Relaxed structures: Ga(010) on LaAlO3(11−20) (rhombohedral perovskite structure)

The metal film is strained to fit the substrate, and the learned potential PET-MAD placed it. DFT then relaxed the substrate's upper half and the film's two nearest planes, with the rest of the film rigid.

The interface (24 Al, 72 Ga, 24 La and 72 O atoms), relaxed in r2SCAN+rVV10:
192
Lattice="-7.5501 -5.3435 0 7.591 -10.6871 0 0 0 31.9655" pbc="T T F"
O 0.052 -12.362 5.5
O -3.779 -9.016 5.5
O 3.785 -9.016 5.5
O 0.038 -7.019 5.5
O -3.793 -3.673 5.5
O 0.024 -1.675 5.5
O -1.864 -10.689 6.412
O 5.7 -10.689 6.412
La -1.871 -8.017 6.418
La 5.693 -8.017 6.418
O -1.878 -5.346 6.412
La -1.884 -2.674 6.418
La 1.925 -13.361 6.457
O 1.918 -10.688 6.539
La 1.911 -8.018 6.457
O -5.66 -5.345 6.539
O 1.904 -5.345 6.539
La 1.898 -2.674 6.457
Al 0.009 -10.907 6.594
Al -3.737 -10.471 6.594
Al 3.827 -10.471 6.594
Al -0.005 -5.563 6.594
Al -3.751 -5.128 6.594
Al -0.018 -0.22 6.594
O -0.016 -14.601 7.616
O 3.864 -12.12 7.615
O -0.029 -9.258 7.616
O -3.713 -6.776 7.615
O 3.851 -6.776 7.615
O -0.043 -3.914 7.616
O -0.037 -11.887 8.091
O -3.692 -9.49 8.091
O 3.872 -9.49 8.091
O -0.05 -6.543 8.091
O -3.705 -4.147 8.091
O -0.064 -1.2 8.091
O 1.925 -13.36 9.063
O 1.911 -8.016 9.063
O 1.897 -2.672 9.063
Al 0.046 -13.366 9.187
Al 3.803 -13.354 9.187
La -1.864 -10.688 9.22
La 1.918 -10.688 9.209
La 5.7 -10.688 9.22
Al -3.774 -8.01 9.187
Al 0.033 -8.022 9.187
Al 3.789 -8.01 9.187
La -5.66 -5.345 9.209
La -1.877 -5.345 9.22
La 1.904 -5.345 9.209
Al 0.019 -2.679 9.187
O -1.871 -8.016 9.293
O 5.693 -8.016 9.293
O -1.885 -2.672 9.293
O 0.143 -14.769 10.465
O 3.707 -11.948 10.465
O 0.13 -9.426 10.465
O -3.871 -6.605 10.465
O 3.693 -6.605 10.465
O 0.116 -4.082 10.465
O 0.136 -12.098 10.614
O -3.864 -9.277 10.614
O 3.7 -9.277 10.614
O 0.123 -6.754 10.614
O -3.878 -3.933 10.614
O 0.109 -1.411 10.614
La 1.889 -13.349 11.85
O -1.863 -10.691 11.791
O 5.699 -10.707 11.774
O -1.871 -5.339 11.787
La -1.885 -2.676 11.827
Al 0.047 -16.02 11.881
Al 0.04 -10.677 11.897
Al 3.782 -10.681 11.866
La -5.62 -8.015 11.859
La -1.867 -8.019 11.891
La 1.916 -8.014 11.876
La 5.68 -8.001 11.881
Al -3.769 -5.351 11.896
Al 0.042 -5.343 11.877
Al 3.785 -5.343 11.894
O 1.912 -10.678 12.001
O -5.656 -5.34 12.023
O 1.912 -5.319 12.003
O -0.035 -14.562 13.022
O 3.858 -12.141 13.016
O -0.044 -3.881 13.025
O -0.053 -9.22 13.062
O -3.696 -6.803 13.051
O 3.838 -6.786 13.059
O 0.019 -11.88 13.413
O -3.695 -9.457 13.42
O 3.853 -9.492 13.365
O 0 -6.515 13.414
O -3.687 -4.163 13.446
O -0.063 -1.186 13.43
O 1.932 -13.456 14.42
Al 3.817 -13.265 14.398
O 1.923 -8.048 14.394
O -5.663 -7.926 14.443
Al -0.011 -2.757 14.41
Al 0.006 -13.456 14.504
O -1.862 -13.339 14.452
Al 0.037 -8.077 14.51
Al -3.722 -7.892 14.547
Al 3.809 -7.945 14.498
O -1.894 -2.659 14.542
La 1.908 -10.681 14.613
La 5.632 -10.698 14.551
O -1.837 -7.941 14.55
La -5.666 -5.334 14.556
La -1.797 -5.343 14.63
La 1.937 -5.297 14.606
La -1.86 -10.685 14.652
O 0.015 -14.991 15.585
O -3.737 -6.342 15.632
O 3.698 -11.978 15.662
O 0.06 -9.522 15.666
O 3.757 -6.482 15.653
O 0.059 -4.048 15.676
Ga 4.143 -9.172 16.963
Ga -0.178 -12.145 17.09
Ga -3.685 -9.079 17.184
Ga 0.482 -6.785 17.19
Ga -0.742 -14.864 17.369
Ga 3.597 -12.588 17.485
Ga -0.013 -3.353 17.481
Ga 0.135 -9.394 17.578
Ga 3.508 -6.489 17.565
Ga -3.558 -6.412 17.559
Ga -1.4 -1.229 17.888
Ga -4.249 -4.248 18.516
Ga -1.924 -10.636 18.642
Ga -1.646 -7.849 18.695
Ga 1.817 -4.904 18.739
Ga 1.072 -13.739 18.763
Ga 1.57 -11.21 18.805
Ga 2.254 -8.496 18.752
Ga -0.99 -5.34 18.821
Ga -5.332 -7.694 18.904
Ga 4.005 -10.604 19.037
Ga 5.426 -7.858 18.984
Ga -6.878 -5.624 19.307
Ga -2.17 -3.099 19.564
Ga 0.848 -14.206 21.212
Ga 0.829 -11.544 21.212
Ga 4.623 -11.535 21.212
Ga -1.682 -10.644 21.212
Ga 4.604 -8.872 21.212
Ga -1.702 -7.981 21.212
Ga 2.093 -7.972 21.212
Ga -4.212 -7.082 21.212
Ga 2.074 -5.309 21.212
Ga -4.232 -4.419 21.212
Ga -0.437 -4.41 21.212
Ga -0.457 -1.747 21.212
Ga -1.059 -12.88 22.637
Ga 2.736 -12.871 22.637
Ga 2.716 -10.208 22.637
Ga 6.511 -10.199 22.637
Ga -3.589 -9.317 22.637
Ga 0.206 -9.308 22.637
Ga 0.186 -6.645 22.637
Ga 3.981 -6.636 22.637
Ga -6.119 -5.755 22.637
Ga -2.325 -5.746 22.637
Ga -2.344 -3.083 22.637
Ga 1.45 -3.074 22.637
Ga 2.094 -13.325 24.994
Ga -0.417 -12.425 24.994
Ga 5.869 -10.653 24.994
Ga -0.436 -9.762 24.994
Ga 3.358 -9.753 24.994
Ga -2.947 -8.863 24.994
Ga 3.339 -7.091 24.994
Ga -2.967 -6.2 24.994
Ga 0.828 -6.191 24.994
Ga -5.477 -5.3 24.994
Ga 0.808 -3.528 24.994
Ga -1.702 -2.629 24.994
Ga 0.207 -14.661 26.419
Ga 3.982 -11.989 26.419
Ga -2.324 -11.098 26.419
Ga 1.471 -11.089 26.419
Ga 1.451 -8.427 26.419
Ga 5.246 -8.418 26.419
Ga -4.854 -7.536 26.419
Ga -1.06 -7.527 26.419
Ga -1.079 -4.864 26.419
Ga 2.715 -4.855 26.419
Ga -3.59 -3.965 26.419
Ga 0.185 -1.293 26.419

The strained film alone (72 Ga atoms), relaxed in r2SCAN+rVV10:
72
Lattice="-7.5501 -5.3435 0 7.591 -10.6871 0 0 0 31.9655" pbc="T T F"
Ga 3.32 -8.661 16.325
Ga 0.444 -9.661 16.791
Ga -0.548 -12.2 16.855
Ga 5.65 -11.808 16.95
Ga 0.69 -6.898 16.989
Ga 6.069 -9.314 17.071
Ga 3.241 -6.197 17.253
Ga 3.411 -12.814 17.922
Ga -3.572 -9.044 18.054
Ga -0.295 -2.814 18.074
Ga -3.085 -6.505 18.173
Ga -4.766 -4.621 18.627
Ga 0.685 -13.749 18.66
Ga -1.74 -10.75 18.683
Ga -0.895 -5.322 18.741
Ga 1.509 -11.182 18.802
Ga 2.063 -8.541 18.819
Ga -0.888 -8.193 18.797
Ga 1.64 -4.721 18.779
Ga 4.127 -10.401 18.884
Ga 4.78 -7.772 18.852
Ga -5.501 -7.359 19.017
Ga -0.054 -0.269 19.008
Ga -2.458 -3.137 19.659
Ga 0.848 -14.206 21.212
Ga 0.829 -11.544 21.212
Ga 4.623 -11.535 21.212
Ga -1.682 -10.644 21.212
Ga 4.604 -8.872 21.212
Ga -1.702 -7.981 21.212
Ga 2.093 -7.972 21.212
Ga -4.212 -7.082 21.212
Ga 2.074 -5.309 21.212
Ga -4.232 -4.419 21.212
Ga -0.437 -4.41 21.212
Ga -0.457 -1.747 21.212
Ga -1.059 -12.88 22.637
Ga 2.736 -12.871 22.637
Ga 2.716 -10.208 22.637
Ga 6.511 -10.199 22.637
Ga -3.589 -9.317 22.637
Ga 0.206 -9.308 22.637
Ga 0.186 -6.645 22.637
Ga 3.981 -6.636 22.637
Ga -6.119 -5.755 22.637
Ga -2.325 -5.746 22.637
Ga -2.344 -3.083 22.637
Ga 1.45 -3.074 22.637
Ga 2.094 -13.325 24.994
Ga -0.417 -12.425 24.994
Ga 5.869 -10.653 24.994
Ga -0.436 -9.762 24.994
Ga 3.358 -9.753 24.994
Ga -2.947 -8.863 24.994
Ga 3.339 -7.091 24.994
Ga -2.967 -6.2 24.994
Ga 0.828 -6.191 24.994
Ga -5.477 -5.3 24.994
Ga 0.808 -3.528 24.994
Ga -1.702 -2.629 24.994
Ga 0.207 -14.661 26.419
Ga 3.982 -11.989 26.419
Ga -2.324 -11.098 26.419
Ga 1.471 -11.089 26.419
Ga 1.451 -8.427 26.419
Ga 5.246 -8.418 26.419
Ga -4.854 -7.536 26.419
Ga -1.06 -7.527 26.419
Ga -1.079 -4.864 26.419
Ga 2.715 -4.855 26.419
Ga -3.59 -3.965 26.419
Ga 0.185 -1.293 26.419

The substrate's slab alone (24 Al, 24 La and 72 O atoms), relaxed in r2SCAN+rVV10:
120
Lattice="-7.5501 -5.3435 0 7.591 -10.6871 0 0 0 31.9655" pbc="T T F"
O 0.052 -12.362 5.5
O -3.779 -9.016 5.5
O 3.785 -9.016 5.5
O 0.038 -7.019 5.5
O -3.793 -3.673 5.5
O 0.024 -1.675 5.5
O -1.864 -10.689 6.412
O 5.7 -10.689 6.412
La -1.871 -8.017 6.418
La 5.693 -8.017 6.418
O -1.878 -5.346 6.412
La -1.884 -2.674 6.418
La 1.925 -13.361 6.457
O 1.918 -10.688 6.539
La 1.911 -8.018 6.457
O -5.66 -5.345 6.539
O 1.904 -5.345 6.539
La 1.898 -2.674 6.457
Al 0.009 -10.907 6.594
Al -3.737 -10.471 6.594
Al 3.827 -10.471 6.594
Al -0.005 -5.563 6.594
Al -3.751 -5.128 6.594
Al -0.018 -0.22 6.594
O -0.016 -14.601 7.616
O 3.864 -12.12 7.615
O -0.029 -9.258 7.616
O -3.713 -6.776 7.615
O 3.851 -6.776 7.615
O -0.043 -3.914 7.616
O -0.037 -11.887 8.091
O -3.692 -9.49 8.091
O 3.872 -9.49 8.091
O -0.05 -6.543 8.091
O -3.705 -4.147 8.091
O -0.064 -1.2 8.091
O 1.925 -13.36 9.063
O 1.911 -8.016 9.063
O 1.897 -2.672 9.063
Al 0.046 -13.366 9.187
Al 3.803 -13.354 9.187
La -1.864 -10.688 9.22
La 1.918 -10.688 9.209
La 5.7 -10.688 9.22
Al -3.774 -8.01 9.187
Al 0.033 -8.022 9.187
Al 3.789 -8.01 9.187
La -5.66 -5.345 9.209
La -1.877 -5.345 9.22
La 1.904 -5.345 9.209
Al 0.019 -2.679 9.187
O -1.871 -8.016 9.293
O 5.693 -8.016 9.293
O -1.885 -2.672 9.293
O 0.143 -14.769 10.465
O 3.707 -11.948 10.465
O 0.13 -9.426 10.465
O -3.871 -6.605 10.465
O 3.693 -6.605 10.465
O 0.116 -4.082 10.465
O 0.136 -12.098 10.614
O -3.864 -9.277 10.614
O 3.7 -9.277 10.614
O 0.123 -6.754 10.614
O -3.878 -3.933 10.614
O 0.109 -1.411 10.614
O -1.864 -10.688 11.786
O 5.7 -10.688 11.786
O -1.878 -5.344 11.786
La 1.925 -13.36 11.869
Al 0.04 -10.694 11.891
Al 3.796 -10.682 11.891
La -1.871 -8.017 11.858
La 1.911 -8.017 11.869
La 5.692 -8.017 11.858
Al -7.537 -5.35 11.891
Al 0.026 -5.35 11.891
Al -3.781 -5.338 11.891
Al 3.782 -5.338 11.891
La -1.885 -2.673 11.858
La 1.898 -2.673 11.869
O 1.918 -10.687 12.015
O -5.659 -5.344 12.015
O 1.904 -5.344 12.015
O -0.03 -14.558 12.986
O 3.879 -12.162 12.986
O -0.044 -9.214 12.986
O -3.699 -6.818 12.986
O 3.865 -6.819 12.986
O -0.057 -3.871 12.986
O -0.022 -11.929 13.463
O -3.706 -9.448 13.462
O 3.858 -9.448 13.462
O -0.035 -6.585 13.463
O -3.72 -4.104 13.462
O -0.049 -1.242 13.463
Al 0.016 -13.578 14.483
O 1.925 -13.361 14.538
Al 3.833 -13.142 14.483
Al 0.002 -8.235 14.483
O 1.911 -8.018 14.538
Al -3.744 -7.799 14.483
Al 3.82 -7.799 14.483
Al -0.012 -2.891 14.483
O 1.897 -2.674 14.538
La 1.918 -10.688 14.621
La -5.66 -5.345 14.621
La 1.904 -5.345 14.621
La -1.864 -10.689 14.659
La 5.7 -10.689 14.659
O -1.871 -8.016 14.664
O 5.693 -8.016 14.664
La -1.878 -5.346 14.659
O -1.885 -2.672 14.664
O 0.057 -15.033 15.577
O 3.791 -11.688 15.577
O 0.044 -9.69 15.577
O -3.786 -6.344 15.577
O 3.777 -6.345 15.577
O 0.03 -4.346 15.577

The strained film alone (72 Ga atoms), relaxed in r2SCAN+rVV10:
72
Lattice="-7.5501 -5.3435 0 7.591 -10.6871 0 0 0 31.9655" pbc="T T F"
Ga 2.312 -13.02 17.718
Ga -0.112 -12.06 17.718
Ga 6.087 -10.348 17.718
Ga -0.219 -9.457 17.718
Ga 3.663 -9.388 17.718
Ga -2.642 -8.497 17.718
Ga 3.556 -6.786 17.718
Ga -2.749 -5.895 17.718
Ga 1.133 -5.826 17.718
Ga -5.172 -4.935 17.718
Ga 1.026 -3.223 17.718
Ga -1.397 -2.263 17.718
Ga 0.438 -14.35 19.23
Ga 4.213 -11.678 19.23
Ga -2.093 -10.788 19.23
Ga 1.766 -10.736 19.232
Ga 1.682 -8.116 19.23
Ga 5.541 -8.064 19.232
Ga -4.623 -7.225 19.23
Ga -0.765 -7.174 19.232
Ga -0.848 -4.554 19.23
Ga 3.01 -4.502 19.232
Ga -3.295 -3.611 19.232
Ga 0.48 -0.94 19.232
Ga 1.109 -13.873 21.633
Ga 1.09 -11.21 21.633
Ga 4.884 -11.202 21.633
Ga -1.421 -10.311 21.633
Ga 4.865 -8.539 21.633
Ga -1.441 -7.648 21.633
Ga 2.354 -7.639 21.633
Ga -3.951 -6.749 21.633
Ga 2.335 -4.976 21.633
Ga -3.971 -4.086 21.633
Ga -0.176 -4.077 21.633
Ga -0.196 -1.414 21.633
Ga -0.798 -12.546 23.058
Ga 2.997 -12.537 23.058
Ga 2.977 -9.875 23.058
Ga 6.772 -9.866 23.058
Ga -3.328 -8.984 23.058
Ga 0.467 -8.975 23.058
Ga 0.447 -6.312 23.058
Ga 4.242 -6.303 23.058
Ga -5.858 -5.422 23.058
Ga -2.064 -5.413 23.058
Ga -2.083 -2.75 23.058
Ga 1.711 -2.741 23.058
Ga 2.355 -12.992 25.415
Ga -0.156 -12.092 25.415
Ga 6.13 -10.32 25.415
Ga -0.175 -9.429 25.415
Ga 3.619 -9.42 25.415
Ga -2.686 -8.53 25.415
Ga 3.6 -6.758 25.415
Ga -2.706 -5.867 25.415
Ga 1.089 -5.858 25.415
Ga -5.216 -4.967 25.415
Ga 1.069 -3.195 25.415
Ga -1.441 -2.296 25.415
Ga 0.467 -14.328 26.84
Ga 4.243 -11.656 26.84
Ga -2.063 -10.765 26.84
Ga 1.732 -10.756 26.84
Ga 1.712 -8.093 26.84
Ga 5.507 -8.084 26.84
Ga -4.593 -7.203 26.84
Ga -0.799 -7.194 26.84
Ga -0.818 -4.531 26.84
Ga 2.976 -4.522 26.84
Ga -3.329 -3.631 26.84
Ga 0.446 -0.96 26.84
